Relaxed structures: Pnma NdRhO3(100) on P63mc BeO(10-10)

2 cells of NdRhO3(100) on 7 of BeO(10-10), with [001] along [1-21-3]; the film is strained by +3.4% and −4.2% in the plane and +0.9% along its normal. The learned potential PET-MAD placed the film on the substrate, for up to three pairs of terminations. DFT then relaxed up to 6 Å on each side of the interface, with the rest of the substrate held and the rest of the film rigid, and the same atoms of each slab alone.

The interface (98 Be, 32 Nd, 194 O and 32 Rh atoms), relaxed in r2SCAN+rVV10:
356
Lattice="2.6887 4.3662 0 -13.4435 8.7324 0 0 0 53.76" pbc="T T F"
O -2.69 2.743 7.355
O -0.001 2.743 7.355
O -10.756 7.109 7.355
O -8.067 7.109 7.355
O -5.379 7.109 7.355
O -2.69 7.109 7.355
O -10.756 11.476 7.355
Be -5.379 4.226 7.578
Be -2.69 4.226 7.578
Be -0.002 4.226 7.578
Be -10.756 8.592 7.578
Be -8.068 8.592 7.578
Be -5.379 8.592 7.578
Be -10.756 12.959 7.578
Be -1.345 2.197 7.989
Be 1.344 2.197 7.989
Be -9.411 6.563 7.989
Be -6.723 6.563 7.989
Be -4.034 6.563 7.989
Be -1.345 6.563 7.989
Be -9.411 10.929 7.989
O -6.724 4.905 8.055
O -4.035 4.905 8.055
O -1.346 4.905 8.055
O 1.342 4.905 8.055
O -12.101 9.271 8.055
O -9.412 9.271 8.055
O -6.724 9.271 8.055
O -4.034 2.722 9.648
O -1.345 2.722 9.648
O 1.343 2.722 9.648
O -9.412 7.088 9.648
O -6.723 7.088 9.648
O -4.034 7.088 9.648
O -9.412 11.454 9.648
Be -4.033 4.351 9.678
Be -1.344 4.351 9.678
Be 1.344 4.351 9.678
Be -12.099 8.717 9.678
Be -9.41 8.717 9.678
Be -6.722 8.717 9.678
Be -4.033 8.717 9.678
O 0 0.537 10.406
Be -2.689 2.193 10.399
Be -0.001 2.193 10.399
O -5.377 4.903 10.406
O -2.689 4.903 10.406
O 0 4.903 10.406
Be -8.066 6.559 10.399
Be -5.378 6.559 10.399
Be -2.689 6.559 10.399
O -10.755 9.27 10.406
O -8.066 9.27 10.406
O -5.377 9.27 10.406
Be -10.755 10.925 10.399
Be -8.066 10.925 10.399
Be 0 0 11.96
O -2.689 2.716 11.96
O 0 2.716 11.96
Be -5.377 4.366 11.96
Be -2.689 4.366 11.96
Be 0 4.366 11.96
O -10.755 7.082 11.96
O -8.066 7.082 11.96
O -5.377 7.082 11.96
O -2.689 7.082 11.96
Be -10.755 8.732 11.96
Be -8.066 8.732 11.96
Be -5.377 8.732 11.96
O -10.755 11.448 11.96
Be -1.344 2.183 12.737
Be 1.344 2.183 12.737
O -6.722 4.899 12.737
O -4.033 4.899 12.737
O -1.344 4.899 12.737
O 1.344 4.899 12.737
Be -9.41 6.549 12.737
Be -6.722 6.549 12.737
Be -4.033 6.549 12.737
Be -1.344 6.549 12.737
O -12.099 9.265 12.737
O -9.41 9.265 12.737
O -6.722 9.265 12.737
Be -9.41 10.915 12.737
O -4.033 2.716 14.289
O -1.344 2.716 14.289
O 1.344 2.716 14.289
Be -6.722 4.366 14.289
Be -4.033 4.366 14.289
Be -1.344 4.366 14.289
Be 1.344 4.366 14.289
O -9.41 7.082 14.289
O -6.722 7.082 14.289
O -4.033 7.082 14.289
Be -12.099 8.732 14.289
Be -9.41 8.732 14.289
Be -6.722 8.732 14.289
O -9.41 11.448 14.289
O 0 0.533 15.065
Be -2.689 2.183 15.065
Be 0 2.183 15.065
O -5.377 4.899 15.065
O -2.689 4.899 15.065
O 0 4.899 15.065
Be -8.066 6.549 15.065
Be -5.377 6.549 15.065
Be -2.689 6.549 15.065
O -10.755 9.265 15.065
O -8.066 9.265 15.065
O -5.377 9.265 15.065
Be -10.755 10.915 15.065
Be -8.066 10.915 15.065
Be 0 0 16.617
O -2.689 2.716 16.617
O 0 2.716 16.617
Be -5.377 4.366 16.617
Be -2.689 4.366 16.617
Be 0 4.366 16.617
O -10.755 7.082 16.617
O -8.066 7.082 16.617
O -5.377 7.082 16.617
O -2.689 7.082 16.617
Be -10.755 8.732 16.617
Be -8.066 8.732 16.617
Be -5.377 8.732 16.617
O -10.755 11.448 16.617
Be -1.344 2.183 17.394
Be 1.344 2.183 17.394
O -6.722 4.899 17.394
O -4.033 4.899 17.394
O -1.344 4.899 17.394
O 1.344 4.899 17.394
Be -9.41 6.549 17.394
Be -6.722 6.549 17.394
Be -4.033 6.549 17.394
Be -1.344 6.549 17.394
O -12.099 9.265 17.394
O -9.41 9.265 17.394
O -6.722 9.265 17.394
Be -9.41 10.915 17.394
O -4.048 2.729 18.925
O -1.344 2.716 18.927
O 1.353 2.73 18.926
Be 1.34 4.38 18.949
O -4.028 7.079 18.947
Be -12.091 8.723 18.944
O -9.416 11.446 18.942
Be -4.046 4.389 18.959
Be -1.358 4.38 18.956
O -9.402 7.071 18.96
O -6.724 7.078 18.971
Be -9.391 8.716 18.951
Be -6.718 8.728 18.98
Be -4.046 8.739 18.965
Be -2.738 2.195 19.633
Be 0.037 2.186 19.63
O -0.004 0.543 19.71
O -5.384 4.892 19.729
O -2.678 4.909 19.745
O -0.017 4.914 19.744
Be -5.371 6.548 19.734
Be -2.695 6.557 19.728
O -8.079 9.242 19.743
O -10.746 9.269 19.701
O -5.377 9.268 19.746
Be -10.76 10.902 19.688
Be -8.049 10.875 19.693
Be -8.057 6.538 19.789
O -2.662 2.733 21.181
O -0.016 2.732 21.207
O -10.787 7.073 21.219
Be -5.391 4.361 21.315
O -5.327 7.065 21.273
O -2.634 7.072 21.295
Be -10.743 8.706 21.254
O -10.806 11.43 21.278
Be -10.753 13.061 21.325
Be -1.344 1.987 21.418
Be -2.709 4.415 21.354
Be -0.02 4.38 21.387
O -8.054 7.066 21.423
Be -8.041 8.712 21.416
Be -5.406 8.726 21.367
Be -9.438 10.837 21.788
O -4.057 4.944 22.034
O 1.352 4.97 22.011
Be -3.969 6.525 22.031
Be -1.275 6.58 22.041
O -12.075 9.179 21.972
Be -12.156 10.796 21.998
O -6.732 4.81 22.097
Be -6.597 6.435 22.081
Be -9.487 6.493 22.08
O -9.447 9.336 22.109
O -6.736 9.287 22.059
O -1.373 4.9 22.231
O 0.96 2.24 23.515
O -3.582 2.839 23.461
O -6.123 6.639 23.604
O -9.884 7.151 23.572
O -3.495 6.759 23.942
Nd -1.293 2.624 24.166
Nd -11.155 9.058 24.298
O -9.996 11.383 24.284
Nd -4.649 4.684 24.459
Rh -1.675 5.783 24.518
Rh -5.024 7.986 24.549
Rh -8.316 10.285 24.667
Rh 1.722 3.504 24.81
O 0.251 5.069 24.814
Nd -7.946 6.845 24.876
O -6.613 9.232 25.048
O -2.324 4.139 25.636
O -6.625 4.891 25.726
O -9.139 8.731 25.698
O 0.314 2.655 25.909
O -1.709 6.779 26.268
O -5.548 7.35 26.32
O 2.321 4.33 26.533
O -8.253 11.095 26.471
Nd -0.198 4.703 27.105
O -4.431 5.142 27.131
O -11.282 9.571 27.069
Nd -6.822 9.166 27.339
Rh -3.147 3.635 27.438
Rh 0.291 1.533 27.523
Rh -6.282 5.876 27.478
O -8.234 6.75 27.468
Rh -9.894 8.132 27.454
O -1.672 2.206 27.708
Nd -3.412 7.112 27.848
Nd -10.157 11.483 27.896
O -2.007 4.917 28.599
O 0.732 3.179 28.672
O -5.98 7.455 28.744
O -8.69 9.231 28.678
O 0.072 0.571 29.301
O -3.904 3.106 29.301
O -6.65 4.937 29.301
O -10.626 7.473 29.301
Nd -1.388 2.744 29.964
Nd -8.11 7.11 29.964
O -3.747 6.571 30.232
O -10.469 10.937 30.232
Rh 1.565 3.691 30.424
Rh -1.795 5.874 30.423
Rh -5.157 8.057 30.424
Rh -8.516 10.24 30.423
O 0.16 5.176 30.619
O -6.562 9.542 30.619
Nd -4.891 4.637 30.88
Nd -11.613 9.004 30.88
O 0.372 2.437 31.542
O -6.349 6.804 31.542
O -2.363 4.272 31.551
O -9.085 8.638 31.551
O 2.342 4.274 32.232
O -1.647 6.805 32.241
O -4.38 8.64 32.232
O -8.368 11.171 32.241
Nd -0.187 4.636 32.904
Nd -6.909 9.002 32.904
O -4.545 5.176 33.166
O -11.267 9.543 33.166
Rh 0.223 1.506 33.361
Rh -3.141 3.689 33.359
Rh -6.499 5.872 33.361
Rh -9.862 8.056 33.359
O -1.731 2.203 33.552
O -8.452 6.569 33.552
Nd -3.404 7.107 33.819
Nd -10.126 11.474 33.819
O 0.795 3.107 34.485
O -1.947 4.942 34.481
O -5.926 7.473 34.485
O -8.668 9.308 34.481
O 0.072 0.571 35.175
O -3.904 3.106 35.176
O -6.65 4.937 35.175
O -10.626 7.473 35.176
Nd -1.388 2.744 35.838
Nd -8.11 7.11 35.838
O -3.747 6.571 36.106
O -10.469 10.937 36.106
Rh 1.565 3.691 36.299
Rh -1.795 5.874 36.297
Rh -5.157 8.057 36.299
Rh -8.516 10.24 36.297
O 0.16 5.176 36.493
O -6.562 9.542 36.493
Nd -4.891 4.637 36.755
Nd -11.613 9.004 36.755
O 0.372 2.437 37.416
O -2.363 4.272 37.425
O -6.349 6.804 37.416
O -9.085 8.638 37.425
O 2.342 4.274 38.106
O -1.647 6.805 38.115
O -4.38 8.64 38.106
O -8.368 11.171 38.115
Nd -0.187 4.636 38.778
Nd -6.909 9.002 38.778
O -4.545 5.176 39.041
O -11.267 9.543 39.041
Rh 0.223 1.506 39.235
Rh -3.141 3.689 39.233
Rh -6.499 5.872 39.235
Rh -9.862 8.056 39.233
O -1.731 2.203 39.426
O -8.452 6.569 39.426
Nd -3.404 7.107 39.693
Nd -10.126 11.474 39.693
O 0.795 3.107 40.359
O -1.947 4.942 40.356
O -5.926 7.473 40.359
O -8.668 9.308 40.356
O 0.072 0.571 41.049
O -3.904 3.106 41.05
O -6.65 4.937 41.049
O -10.626 7.473 41.05
Nd -1.37 2.716 41.783
Nd -8.091 7.082 41.783
O -3.711 6.602 42.011
O -10.432 10.968 42.011
Rh 1.55 3.707 42.197
Rh -1.77 5.873 42.233
Rh -5.172 8.074 42.197
Rh -8.491 10.24 42.233
Nd -4.851 4.65 42.642
O 0.139 5.17 42.565
Nd -11.573 9.016 42.642
O -6.582 9.537 42.565
O -2.443 4.266 43.264
O -9.165 8.632 43.264
O 0.339 2.605 43.425
O -6.382 6.971 43.425
O 2.54 4.151 43.853
O -4.182 8.518 43.853
O -1.618 6.824 44.043
O -8.34 11.19 44.043
Rh -0.084 1.349 45.033
Rh -6.806 5.715 45.033
Rh -3.069 3.792 45.098
Nd -0.197 4.694 45.054
O -4.735 5.069 45.142
Rh -9.791 8.158 45.098
Nd -6.918 9.06 45.054
O -11.457 9.435 45.142
O -1.585 2.487 45.482
O -8.306 6.853 45.482
Nd -3.45 7.003 45.66
Nd -10.172 11.369 45.66
O 1.817 4.354 46.312
O -2.174 5.067 46.283
O -4.904 8.72 46.312
O -8.896 9.434 46.283

The strained slab of Pnma NdRhO3(100) alone (32 Nd, 96 O and 32 Rh atoms), relaxed in r2SCAN+rVV10:
160
Lattice="2.6887 4.3662 0 -13.4435 8.7324 0 0 0 36" pbc="T T F"
O 0.667 1.931 6.631
O -6.055 6.297 6.631
O -3.696 3.037 6.652
O -10.418 7.403 6.652
Nd -1.449 2.622 7.295
Nd -8.171 6.988 7.295
O -3.537 6.738 7.404
O -10.258 11.104 7.404
Rh 1.559 3.303 7.839
O 0.154 5.012 7.801
Rh -1.742 5.975 7.793
Rh -5.162 7.669 7.839
O -6.567 9.378 7.801
Rh -8.464 10.341 7.793
Nd -4.86 4.656 7.869
Nd -11.582 9.023 7.869
O -2.343 4.244 8.835
O -9.064 8.61 8.835
O 0.196 2.645 9.064
O -6.526 7.011 9.064
O 2.533 4.251 9.421
O -4.189 8.617 9.421
O -1.603 6.705 9.629
O -8.325 11.071 9.629
Nd -0.208 4.683 10.219
Nd -6.93 9.049 10.219
O -4.535 5.192 10.29
O -11.257 9.558 10.29
Rh 0.251 1.486 10.647
Rh -3.146 3.683 10.616
Rh -6.471 5.852 10.647
Rh -9.868 8.05 10.616
O -1.702 2.189 10.849
O -8.424 6.555 10.849
Nd -3.429 7.108 11.087
Nd -10.15 11.474 11.087
O 0.762 3.139 11.778
O -1.942 4.848 11.805
O -5.96 7.505 11.778
O -8.663 9.214 11.805
O 0.068 0.553 12.461
O -3.908 3.089 12.462
O -6.654 4.919 12.461
O -10.63 7.455 12.462
Nd -1.393 2.726 13.124
Nd -8.114 7.092 13.124
O -3.751 6.553 13.393
O -10.473 10.919 13.393
Rh 1.561 3.673 13.585
Rh -1.799 5.856 13.584
Rh -5.161 8.04 13.585
Rh -8.521 10.223 13.584
O 0.155 5.158 13.779
O -6.566 9.524 13.779
Nd -4.896 4.62 14.041
Nd -11.617 8.986 14.041
O 0.368 2.42 14.703
O -2.368 4.255 14.712
O -6.354 6.786 14.703
O -9.089 8.621 14.712
O 2.337 4.256 15.393
O -1.651 6.787 15.402
O -4.384 8.622 15.393
O -8.373 11.153 15.402
Nd -0.191 4.618 16.065
Nd -6.913 8.984 16.065
O -4.549 5.159 16.327
O -11.271 9.525 16.327
Rh 0.219 1.488 16.521
Rh -3.145 3.672 16.519
Rh -6.503 5.854 16.521
Rh -9.867 8.038 16.519
O -1.735 2.185 16.713
O -8.457 6.552 16.713
Nd -3.408 7.09 16.979
Nd -10.13 11.456 16.979
O 0.791 3.09 17.646
O -1.951 4.924 17.642
O -5.931 7.456 17.646
O -8.673 9.29 17.642
O 0.068 0.553 18.336
O -3.908 3.089 18.336
O -6.654 4.919 18.336
O -10.63 7.455 18.336
Nd -1.393 2.726 18.999
Nd -8.114 7.092 18.999
O -3.751 6.553 19.267
O -10.473 10.919 19.267
Rh 1.561 3.673 19.459
Rh -1.799 5.856 19.458
Rh -5.161 8.04 19.459
Rh -8.521 10.223 19.458
O 0.155 5.158 19.654
O -6.566 9.524 19.654
Nd -4.896 4.62 19.915
Nd -11.617 8.986 19.915
O 0.368 2.42 20.577
O -2.368 4.255 20.586
O -6.354 6.786 20.577
O -9.089 8.621 20.586
O 2.337 4.256 21.267
O -1.651 6.787 21.276
O -4.384 8.622 21.267
O -8.373 11.153 21.276
Nd -0.191 4.618 21.939
Nd -6.913 8.984 21.939
O -4.549 5.159 22.202
O -11.271 9.525 22.202
Rh 0.219 1.488 22.396
Rh -3.145 3.672 22.394
Rh -6.503 5.854 22.396
Rh -9.867 8.038 22.394
O -1.735 2.185 22.587
O -8.457 6.552 22.587
Nd -3.408 7.09 22.853
Nd -10.13 11.456 22.853
O 0.791 3.09 23.52
O -1.951 4.924 23.517
O -5.931 7.456 23.52
O -8.673 9.29 23.517
O 0.068 0.553 24.21
O -3.908 3.089 24.211
O -6.654 4.919 24.21
O -10.63 7.455 24.211
Nd -1.374 2.698 24.944
Nd -8.096 7.064 24.944
O -3.715 6.584 25.171
O -10.437 10.95 25.171
Rh 1.546 3.69 25.358
Rh -1.774 5.856 25.393
Rh -5.176 8.056 25.358
Rh -8.496 10.222 25.393
O 0.135 5.153 25.725
O -6.587 9.519 25.725
Nd -4.856 4.632 25.803
Nd -11.577 8.998 25.803
O -2.447 4.248 26.425
O -9.169 8.614 26.425
O 0.335 2.587 26.586
O -6.386 6.953 26.586
O 2.535 4.134 27.014
O -4.186 8.5 27.014
O -1.623 6.806 27.204
O -8.344 11.172 27.204
Rh -0.089 1.331 28.194
Nd -0.201 4.676 28.215
Rh -6.81 5.697 28.194
Nd -6.923 9.042 28.215
Rh -3.073 3.774 28.259
O -4.74 5.051 28.303
Rh -9.795 8.141 28.259
O -11.461 9.417 28.303
O -1.589 2.469 28.643
O -8.311 6.835 28.643
Nd -3.454 6.985 28.821
Nd -10.176 11.351 28.821
O -2.178 5.05 29.444
O -8.9 9.416 29.444
O 1.813 4.336 29.473
O -4.909 8.702 29.473

The interface (98 Be, 32 Nd, 194 O and 32 Rh atoms), relaxed in r2SCAN+rVV10:
356
Lattice="2.6887 4.3662 0 -13.4435 8.7324 0 0 0 53.76" pbc="T T F"
O -2.69 2.743 7.351
O -0.001 2.743 7.351
O -10.756 7.109 7.351
O -8.067 7.109 7.351
O -5.379 7.109 7.351
O -2.69 7.109 7.351
O -10.756 11.476 7.351
Be -5.379 4.226 7.573
Be -2.69 4.226 7.573
Be -0.002 4.226 7.573
Be -10.756 8.592 7.573
Be -8.068 8.592 7.573
Be -5.379 8.592 7.573
Be -10.756 12.959 7.573
Be -1.345 2.197 7.984
Be 1.344 2.197 7.984
Be -9.411 6.563 7.984
Be -6.723 6.563 7.984
Be -4.034 6.563 7.984
Be -1.345 6.563 7.984
Be -9.411 10.929 7.984
O -6.724 4.905 8.05
O -4.035 4.905 8.05
O -1.346 4.905 8.05
O 1.342 4.905 8.05
O -12.101 9.271 8.05
O -9.412 9.271 8.05
O -6.724 9.271 8.05
O -4.034 2.722 9.643
O -1.345 2.722 9.643
O 1.343 2.722 9.643
O -9.412 7.088 9.643
O -6.723 7.088 9.643
O -4.034 7.088 9.643
O -9.412 11.454 9.643
Be -4.033 4.351 9.674
Be -1.344 4.351 9.674
Be 1.344 4.351 9.674
Be -12.099 8.717 9.674
Be -9.41 8.717 9.674
Be -6.722 8.717 9.674
Be -4.033 8.717 9.674
O 0 0.537 10.401
Be -2.689 2.193 10.395
Be -0.001 2.193 10.395
O -5.377 4.903 10.401
O -2.689 4.903 10.401
O 0 4.903 10.401
Be -8.066 6.559 10.395
Be -5.378 6.559 10.395
Be -2.689 6.559 10.395
O -10.755 9.27 10.401
O -8.066 9.27 10.401
O -5.377 9.27 10.401
Be -10.755 10.925 10.395
Be -8.066 10.925 10.395
Be 0 0 11.956
O -2.689 2.716 11.956
O 0 2.716 11.956
Be -5.377 4.366 11.956
Be -2.689 4.366 11.956
Be 0 4.366 11.956
O -10.755 7.082 11.956
O -8.066 7.082 11.956
O -5.377 7.082 11.956
O -2.689 7.082 11.956
Be -10.755 8.732 11.956
Be -8.066 8.732 11.956
Be -5.377 8.732 11.956
O -10.755 11.448 11.956
Be -1.344 2.183 12.732
Be 1.344 2.183 12.732
O -6.722 4.899 12.732
O -4.033 4.899 12.732
O -1.344 4.899 12.732
O 1.344 4.899 12.732
Be -9.41 6.549 12.732
Be -6.722 6.549 12.732
Be -4.033 6.549 12.732
Be -1.344 6.549 12.732
O -12.099 9.265 12.732
O -9.41 9.265 12.732
O -6.722 9.265 12.732
Be -9.41 10.915 12.732
O -4.033 2.716 14.284
O -1.344 2.716 14.284
O 1.344 2.716 14.284
Be -6.722 4.366 14.284
Be -4.033 4.366 14.284
Be -1.344 4.366 14.284
Be 1.344 4.366 14.284
O -9.41 7.082 14.284
O -6.722 7.082 14.284
O -4.033 7.082 14.284
Be -12.099 8.732 14.284
Be -9.41 8.732 14.284
Be -6.722 8.732 14.284
O -9.41 11.448 14.284
O 0 0.533 15.06
Be -2.689 2.183 15.06
Be 0 2.183 15.06
O -5.377 4.899 15.06
O -2.689 4.899 15.06
O 0 4.899 15.06
Be -8.066 6.549 15.06
Be -5.377 6.549 15.06
Be -2.689 6.549 15.06
O -10.755 9.265 15.06
O -8.066 9.265 15.06
O -5.377 9.265 15.06
Be -10.755 10.915 15.06
Be -8.066 10.915 15.06
Be 0 0 16.613
O -2.689 2.716 16.613
O 0 2.716 16.613
Be -5.377 4.366 16.613
Be -2.689 4.366 16.613
Be 0 4.366 16.613
O -10.755 7.082 16.613
O -8.066 7.082 16.613
O -5.377 7.082 16.613
O -2.689 7.082 16.613
Be -10.755 8.732 16.613
Be -8.066 8.732 16.613
Be -5.377 8.732 16.613
O -10.755 11.448 16.613
Be -1.344 2.183 17.389
Be 1.344 2.183 17.389
O -6.722 4.899 17.389
O -4.033 4.899 17.389
O -1.344 4.899 17.389
O 1.344 4.899 17.389
Be -9.41 6.549 17.389
Be -6.722 6.549 17.389
Be -4.033 6.549 17.389
Be -1.344 6.549 17.389
O -12.099 9.265 17.389
O -9.41 9.265 17.389
O -6.722 9.265 17.389
Be -9.41 10.915 17.389
O -4.024 2.725 18.936
Be -6.716 4.374 18.934
Be -4.009 4.366 18.948
O -9.419 7.085 18.924
O -6.729 7.081 18.937
O -4.023 7.093 18.919
Be -12.072 8.745 18.942
O -9.38 11.455 18.945
O -1.363 2.721 18.963
O 1.349 2.722 18.976
Be -1.35 4.373 18.965
Be 1.332 4.381 18.955
Be -9.41 8.745 18.957
Be -6.745 8.745 18.952
Be -5.357 6.545 19.608
O 0.021 0.555 19.66
Be -0.038 2.19 19.716
O -5.366 4.924 19.697
O -2.692 4.907 19.739
O -0.021 4.905 19.724
Be -8.116 6.543 19.657
Be -2.653 6.54 19.676
O -10.732 9.271 19.738
O -8.073 9.265 19.745
O -5.384 9.262 19.704
Be -10.697 10.912 19.701
Be -2.709 2.183 19.771
Be -8.046 10.919 19.762
O -8.104 7.046 21.22
O -5.362 7.101 21.227
O -2.703 7.14 21.193
Be -13.414 8.766 21.195
Be -5.328 4.394 21.295
O -10.64 7.078 21.33
Be -5.402 8.726 21.286
O -10.653 11.498 21.264
O -2.756 2.738 21.364
O -0.065 2.716 21.36
Be -2.657 4.383 21.415
Be -0.046 4.365 21.35
Be -8.134 8.719 21.365
Be -10.688 8.769 21.395
Be -6.741 6.475 21.574
Be -4.003 6.501 21.705
Be -12.056 10.956 21.678
O 1.393 4.807 21.884
O -6.705 4.986 21.956
O -6.75 9.077 22.041
O -12.089 9.444 21.965
Be -1.534 1.974 22.115
O -1.347 4.947 22.112
O -4.035 5.045 22.067
Be -9.298 6.316 22.115
Be -9.275 10.967 22.114
Be -1.448 6.556 22.156
O -9.407 9.341 22.157
O -8.668 6.252 23.644
O -1.956 7.367 23.554
O -9.011 11.835 23.559
O -1.807 1.819 23.737
Nd 0.329 0.791 24.11
Nd -6.352 5.315 24.281
O 1.756 3.177 24.369
O -4.81 7.743 24.539
Rh -6.643 8.886 24.567
Rh 0.095 4.419 24.71
Rh -3.156 6.356 24.717
Rh -10.007 10.729 24.772
Nd -9.787 7.635 25.012
Nd -2.949 3.185 25.096
O -8.45 9.55 25.131
O -1.695 5.144 25.223
O -7.166 7.045 25.711
O -0.436 2.655 25.77
O -4.543 5.201 25.765
O -11.361 9.503 25.765
O -2.721 7.011 26.542
O -6.355 9.399 26.477
O 0.373 5.022 26.57
O -9.486 11.326 26.592
Nd -5.12 7.339 27.026
Nd 1.586 2.918 27.051
O -9.518 7.812 27.36
Rh -1.274 2.027 27.545
O -2.771 3.454 27.455
Rh -8.01 6.402 27.505
Rh -4.695 4.233 27.551
Rh -11.452 8.566 27.556
O 0.084 0.507 27.694
O -6.609 4.915 27.663
Nd -1.582 5.422 27.948
Nd -8.274 9.745 27.927
O -0.08 3.187 28.711
O -4.187 5.844 28.69
O -6.82 7.581 28.679
O -10.923 10.183 28.696
O -2.089 1.424 29.34
O -4.835 3.254 29.339
O -8.811 5.79 29.34
O -11.557 7.621 29.339
Nd 0.426 1.061 30.002
Nd -6.295 5.427 30.002
O -1.932 4.888 30.271
O -8.654 9.254 30.271
Rh 0.02 4.191 30.462
Rh -3.342 6.375 30.463
Rh -6.702 8.558 30.462
Rh -10.064 10.741 30.463
O 1.974 3.493 30.657
O -4.747 7.859 30.657
Nd -3.077 2.955 30.919
Nd -9.799 7.321 30.919
O -0.548 2.589 31.59
O -4.535 5.121 31.581
O -7.27 6.956 31.59
O -11.257 9.487 31.581
O 0.168 5.122 32.28
O -2.565 6.957 32.271
O -6.554 9.489 32.28
O -9.287 11.324 32.271
Nd 1.628 2.953 32.943
Nd -5.094 7.319 32.943
O -2.73 3.494 33.205
O -9.452 7.86 33.205
Rh -1.326 2.007 33.397
Rh -4.684 4.189 33.4
Rh -8.048 6.373 33.397
Rh -11.406 8.556 33.4
O 0.084 0.52 33.591
O -6.638 4.887 33.591
Nd -1.589 5.425 33.857
Nd -8.311 9.791 33.857
O -0.132 3.259 34.52
O -4.112 5.791 34.524
O -6.854 7.625 34.52
O -10.833 10.157 34.524
O -2.089 1.424 35.214
O -4.835 3.254 35.214
O -8.811 5.79 35.214
O -11.557 7.621 35.214
Nd 0.426 1.061 35.877
Nd -6.295 5.427 35.877
O -1.932 4.888 36.145
O -8.654 9.254 36.145
Rh 0.02 4.191 36.336
Rh -3.342 6.375 36.338
Rh -6.702 8.558 36.336
Rh -10.064 10.741 36.338
O 1.974 3.493 36.532
O -4.747 7.859 36.532
Nd -3.077 2.955 36.793
Nd -9.799 7.321 36.793
O -0.548 2.589 37.464
O -4.535 5.121 37.455
O -7.27 6.956 37.464
O -11.257 9.487 37.455
O -2.565 6.957 38.145
O -9.287 11.324 38.145
O 0.168 5.122 38.154
O -6.554 9.489 38.154
Nd 1.628 2.953 38.817
Nd -5.094 7.319 38.817
O -2.73 3.494 39.08
O -9.452 7.86 39.08
Rh -1.326 2.007 39.272
Rh -4.684 4.189 39.274
Rh -8.048 6.373 39.272
Rh -11.406 8.556 39.274
O 0.084 0.52 39.465
O -6.638 4.887 39.465
Nd -1.589 5.425 39.732
Nd -8.311 9.791 39.732
O -0.132 3.259 40.395
O -4.112 5.791 40.398
O -6.854 7.625 40.395
O -10.833 10.157 40.398
O -2.089 1.424 41.089
O -4.835 3.254 41.088
O -8.811 5.79 41.089
O -11.557 7.621 41.088
Nd 0.416 1.016 41.793
Nd -6.306 5.382 41.793
O -1.881 4.915 42.07
O -8.603 9.281 42.07
Rh 0.049 4.195 42.263
Rh -3.327 6.389 42.266
Rh -6.673 8.562 42.263
Rh -10.049 10.756 42.266
O 1.948 3.455 42.6
O -4.774 7.821 42.6
Nd -3.077 2.947 42.708
Nd -9.799 7.314 42.708
O -4.447 5.051 43.246
O -11.168 9.418 43.246
O -0.626 2.592 43.254
O -7.348 6.958 43.254
O 0.218 5.199 44.056
O -2.508 6.975 44.06
O -6.503 9.566 44.056
O -9.23 11.341 44.06
Rh -1.132 2.171 45.107
Nd 1.741 3.103 45.059
Rh -4.599 4.419 45.097
Rh -7.854 6.537 45.107
Nd -4.981 7.469 45.059
Rh -11.321 8.785 45.097
O -2.784 3.435 45.218
O -9.505 7.801 45.218
O 0.25 0.743 45.346
O -6.472 5.109 45.346
Nd -1.553 5.387 45.713
Nd -8.274 9.753 45.713
O -0.273 3.437 46.297
O -3.842 5.745 46.288
O -6.994 7.803 46.297
O -10.563 10.111 46.288
